Relaxed structures: Fm-3m Ag(110) on R-3m Ba2PCl(0001)

10 cells of Ag(110) on 6 of Ba2PCl(0001), with [3-32] along [11-20]; the film is strained by −1.5% and −3.5% in the plane and +3.0% along its normal. The learned potential PET-MAD placed the film on the substrate, for up to three pairs of terminations. DFT then relaxed up to 6 Å on each side of the interface, with the rest of the substrate held and the rest of the film rigid, and the same atoms of each slab alone.

The interface (Ag80Ba36Cl18P18), relaxed in r2SCAN+rVV10:
152
Lattice="-4.6446 8.0446 0 -11.6114 -4.0223 0 0 0 48" pbc="T T F"
Cl -11.544 1.3 7.004
Cl -2.254 1.3 7.004
Cl -9.221 5.323 7.004
Ba -13.821 -0.069 8.72
Ba -4.532 -0.069 8.72
Ba -11.499 3.953 8.72
Ba -9.393 0.057 8.871
Ba -0.104 0.057 8.871
Ba -7.071 4.08 8.871
P -6.978 -1.339 10.434
P -13.945 2.683 10.434
P -4.656 2.683 10.434
P -11.606 -1.347 10.55
P -9.284 2.676 10.55
P -6.962 6.698 10.55
Ba -9.247 -2.712 12.149
Ba -6.925 1.31 12.149
Ba -4.602 5.333 12.149
Ba -11.656 1.364 12.178
Ba -2.367 1.364 12.178
Ba -9.334 5.386 12.178
Cl -9.289 0 14.248
Cl -4.645 0 14.248
Cl 0 0 14.248
Cl -11.611 4.022 14.248
Cl -6.967 4.022 14.248
Cl -2.322 4.022 14.248
Ba -11.611 -1.341 16.285
Ba -6.967 -1.341 16.285
Ba -13.934 2.681 16.285
Ba -9.289 2.681 16.285
Ba -4.645 2.682 16.285
Ba -6.967 6.704 16.285
P -9.289 -2.682 17.969
P -11.611 1.341 17.969
P -6.967 1.341 17.969
P -2.322 1.341 17.969
P -9.289 5.363 17.969
P -4.645 5.363 17.969
Ba -9.289 0 19.654
Ba -4.645 0 19.654
Ba 0 0 19.654
Ba -11.611 4.022 19.654
Ba -6.967 4.022 19.654
Ba -2.322 4.022 19.654
Cl -11.611 -1.341 21.691
Cl -6.967 -1.341 21.691
Cl -13.934 2.681 21.691
Cl -9.289 2.681 21.691
Cl -4.645 2.682 21.691
Cl -6.967 6.704 21.691
Ba -9.287 -2.677 23.748
Ba -11.607 1.336 23.717
Ba -2.318 1.358 23.722
Ba -9.267 5.362 23.722
Ba -6.954 1.347 23.766
Ba -4.646 5.375 23.757
P -13.924 0.013 25.402
P -9.304 0.013 25.437
P -4.594 -0.002 25.394
P -0.015 0.027 25.441
P -11.576 3.996 25.382
P -6.97 4.038 25.472
Ba -6.928 -1.364 27.066
Ba -11.646 -1.319 27.137
Ba -13.929 2.716 27.113
Ba -9.271 2.678 27.147
Ba -6.941 6.712 27.142
Ba -4.612 2.693 27.163
Cl -9.277 -2.569 28.597
Cl -6.949 1.259 28.638
Cl -4.606 5.393 28.764
Ag -2.286 2.758 30.634
Ag -10.392 4.786 30.608
Ag -9.971 -0.818 30.708
Ag -5.966 -0.458 30.697
Ag -2.078 -0.012 30.665
Ag -14.109 1.539 30.708
Ag -10.239 1.975 30.656
Ag -6.514 5.21 30.71
Ag -6.201 2.424 30.82
Ag -14.412 4.326 30.831
Ag -11.857 -2.453 32.122
Ag -7.825 -2.04 32.11
Ag -12.055 0.351 32.08
Ag -8.124 0.761 32.127
Ag -4.112 1.179 32.122
Ag -12.248 3.187 32.107
Ag -8.376 3.578 32.096
Ag -8.564 6.402 32.081
Ag -4.354 3.983 32.166
Ag -4.648 6.797 32.172
Ag -9.968 -0.854 33.614
Ag -5.991 -0.424 33.62
Ag -14.118 1.58 33.631
Ag -10.196 1.974 33.645
Ag -6.253 2.374 33.638
Ag -14.358 4.397 33.64
Ag -10.417 4.791 33.643
Ag -6.497 5.184 33.626
Ag -2.078 -0.045 33.66
Ag -2.278 2.789 33.661
Ag -11.813 -2.452 35.112
Ag -7.862 -2.04 35.106
Ag -12.039 0.368 35.101
Ag -8.102 0.764 35.108
Ag -4.152 1.177 35.111
Ag -12.275 3.186 35.11
Ag -8.337 3.582 35.111
Ag -4.385 3.994 35.116
Ag -8.57 6.4 35.103
Ag -4.616 6.797 35.117
Ag -9.957 -0.839 36.574
Ag -6.009 -0.436 36.574
Ag -2.061 -0.034 36.574
Ag -14.137 1.575 36.574
Ag -10.189 1.977 36.574
Ag -6.241 2.379 36.574
Ag -2.293 2.781 36.574
Ag -14.369 4.39 36.574
Ag -10.421 4.793 36.574
Ag -6.473 5.195 36.574
Ag -11.816 -2.444 38.049
Ag -7.869 -2.042 38.049
Ag -12.049 0.371 38.049
Ag -8.101 0.774 38.049
Ag -4.153 1.176 38.049
Ag -12.281 3.187 38.049
Ag -8.333 3.589 38.049
Ag -4.385 3.991 38.049
Ag -8.565 6.405 38.049
Ag -4.617 6.807 38.049
Ag -9.96 -0.839 39.572
Ag -6.013 -0.436 39.572
Ag -2.065 -0.034 39.572
Ag -14.14 1.575 39.572
Ag -10.193 1.977 39.572
Ag -6.245 2.379 39.572
Ag -2.297 2.781 39.572
Ag -14.373 4.39 39.572
Ag -10.425 4.793 39.572
Ag -6.477 5.195 39.572
Ag -11.82 -2.447 40.972
Ag -7.873 -2.045 40.972
Ag -12.053 0.368 40.972
Ag -8.105 0.771 40.972
Ag -4.157 1.173 40.972
Ag -12.285 3.184 40.972
Ag -8.337 3.586 40.972
Ag -4.389 3.988 40.972
Ag -8.569 6.402 40.972
Ag -4.621 6.804 40.972

The strained slab of Fm-3m Ag(110) alone (Ag80), relaxed in r2SCAN+rVV10:
80
Lattice="-4.6446 8.0446 0 -11.6114 -4.0223 0 0 0 24" pbc="T T F"
Ag -9.958 -0.833 6.855
Ag -5.998 -0.428 6.854
Ag -2.054 -0.029 6.857
Ag -14.131 1.583 6.857
Ag -10.189 1.982 6.854
Ag -6.228 2.387 6.853
Ag -2.288 2.788 6.857
Ag -14.366 4.397 6.854
Ag -10.415 4.799 6.854
Ag -6.463 5.201 6.855
Ag -11.809 -2.442 8.261
Ag -7.86 -2.038 8.254
Ag -12.041 0.375 8.26
Ag -8.092 0.777 8.251
Ag -4.141 1.178 8.261
Ag -12.272 3.191 8.258
Ag -8.323 3.59 8.252
Ag -4.374 3.994 8.263
Ag -8.555 6.407 8.257
Ag -4.608 6.81 8.262
Ag -9.946 -0.831 9.782
Ag -6.001 -0.43 9.781
Ag -2.053 -0.029 9.787
Ag -14.126 1.582 9.786
Ag -10.178 1.983 9.782
Ag -6.234 2.385 9.78
Ag -2.283 2.788 9.788
Ag -14.359 4.398 9.782
Ag -10.411 4.799 9.782
Ag -6.467 5.2 9.784
Ag -11.802 -2.443 11.258
Ag -7.856 -2.039 11.256
Ag -12.035 0.374 11.259
Ag -8.088 0.776 11.256
Ag -4.144 1.179 11.258
Ag -12.268 3.19 11.258
Ag -8.321 3.591 11.258
Ag -4.375 3.994 11.257
Ag -8.555 6.407 11.258
Ag -4.605 6.809 11.256
Ag -9.946 -0.834 12.748
Ag -5.998 -0.432 12.748
Ag -2.05 -0.03 12.748
Ag -14.126 1.579 12.748
Ag -10.178 1.982 12.748
Ag -6.231 2.384 12.748
Ag -2.283 2.786 12.748
Ag -14.359 4.395 12.748
Ag -10.411 4.797 12.748
Ag -6.463 5.199 12.748
Ag -11.806 -2.439 14.223
Ag -7.858 -2.037 14.223
Ag -12.038 0.376 14.223
Ag -8.091 0.778 14.223
Ag -4.143 1.181 14.223
Ag -12.271 3.192 14.223
Ag -8.323 3.594 14.223
Ag -4.375 3.996 14.223
Ag -8.555 6.41 14.223
Ag -4.607 6.812 14.223
Ag -9.95 -0.834 15.746
Ag -6.002 -0.432 15.746
Ag -2.054 -0.03 15.746
Ag -14.13 1.579 15.746
Ag -10.182 1.982 15.746
Ag -6.234 2.384 15.746
Ag -2.286 2.786 15.746
Ag -14.362 4.395 15.746
Ag -10.415 4.797 15.746
Ag -6.467 5.199 15.746
Ag -11.81 -2.443 17.147
Ag -7.862 -2.04 17.147
Ag -12.042 0.373 17.147
Ag -8.095 0.775 17.147
Ag -4.147 1.178 17.147
Ag -12.275 3.189 17.147
Ag -8.327 3.591 17.147
Ag -4.379 3.993 17.147
Ag -8.559 6.407 17.147
Ag -4.611 6.809 17.147
